Relaxed structures from a DFT study of the reaction AlCl* → Al* + Cl* on Al/Ni-terminated NiAl(110) precovered with 10.7 O per nm²

They can include metastable forms and reference structures, such as a clean host or a free molecule. Learned potentials proposed many of the starting structures, and made any amorphous part.

A slab (Al32Ni32O10), relaxed in rev-vdW-DF2 with the first 32 atoms held:
74
Lattice="9.9787 0 0 -3.3262 9.408 0 0 0 22.5" pbc="T T F"
Ni 0 0 6
Al 2.495 0 6
Ni 4.989 0 6
Al 7.484 0 6
Al -0.832 2.352 6
Ni 1.663 2.352 6
Al 4.158 2.352 6
Ni 6.652 2.352 6
Ni -1.663 4.704 6
Al 0.832 4.704 6
Ni 3.326 4.704 6
Al 5.821 4.704 6
Al -2.495 7.056 6
Ni 0 7.056 6
Al 2.495 7.056 6
Ni 4.989 7.056 6
Al 0.832 1.176 8.037
Ni 3.326 1.176 8.037
Al 5.821 1.176 8.037
Ni 8.316 1.176 8.037
Ni 0 3.528 8.037
Al 2.495 3.528 8.037
Ni 4.989 3.528 8.037
Al 7.484 3.528 8.037
Al -0.832 5.88 8.037
Ni 1.663 5.88 8.037
Al 4.158 5.88 8.037
Ni 6.653 5.88 8.037
Ni -1.663 8.232 8.037
Al 0.832 8.232 8.037
Ni 3.326 8.232 8.037
Al 5.821 8.232 8.037
Al 0.816 4.653 9.927
Al 7.531 0.04 9.954
Al -0.815 2.333 10.008
Al 4.157 2.351 10.04
Al 5.816 4.706 10.04
Ni 1.721 2.287 10.121
Ni 6.619 2.384 10.121
Ni 3.338 4.724 10.075
Ni 8.291 4.686 10.124
Al -2.461 7.035 10.057
Al 2.515 7.05 10.062
Ni 5.034 7.012 10.134
Ni 0.029 7.054 10.104
Ni -3.289 9.381 10.132
Al -0.8 9.379 10.054
Ni 1.67 9.401 10.138
Ni 0.07 3.479 11.806
Ni 1.576 5.643 11.778
Ni 3.53 8.409 11.799
Ni 3.415 1.132 11.924
Ni 8.445 1.116 11.9
Ni 4.997 3.514 11.895
Ni 6.721 5.804 11.923
Ni -1.458 8.089 11.919
Al 0.893 1.145 12.411
Al 5.896 1.214 12.39
Al 7.565 3.48 12.37
Al 5.896 8.211 12.423
Al 4.015 5.996 12.694
Al 1.158 8.053 12.841
Al 2.287 3.609 13.114
O 2.596 7.021 13.103
O -2.706 8.988 13.198
O 4.689 0.316 13.314
O 2.202 1.899 13.339
O 7.258 1.962 13.253
O 3.868 4.333 13.296
Al -0.553 5.569 13.255
O 5.52 6.699 13.251
O 7.839 4.897 13.398
O -0.297 7.272 13.432
O 0.813 4.491 13.582
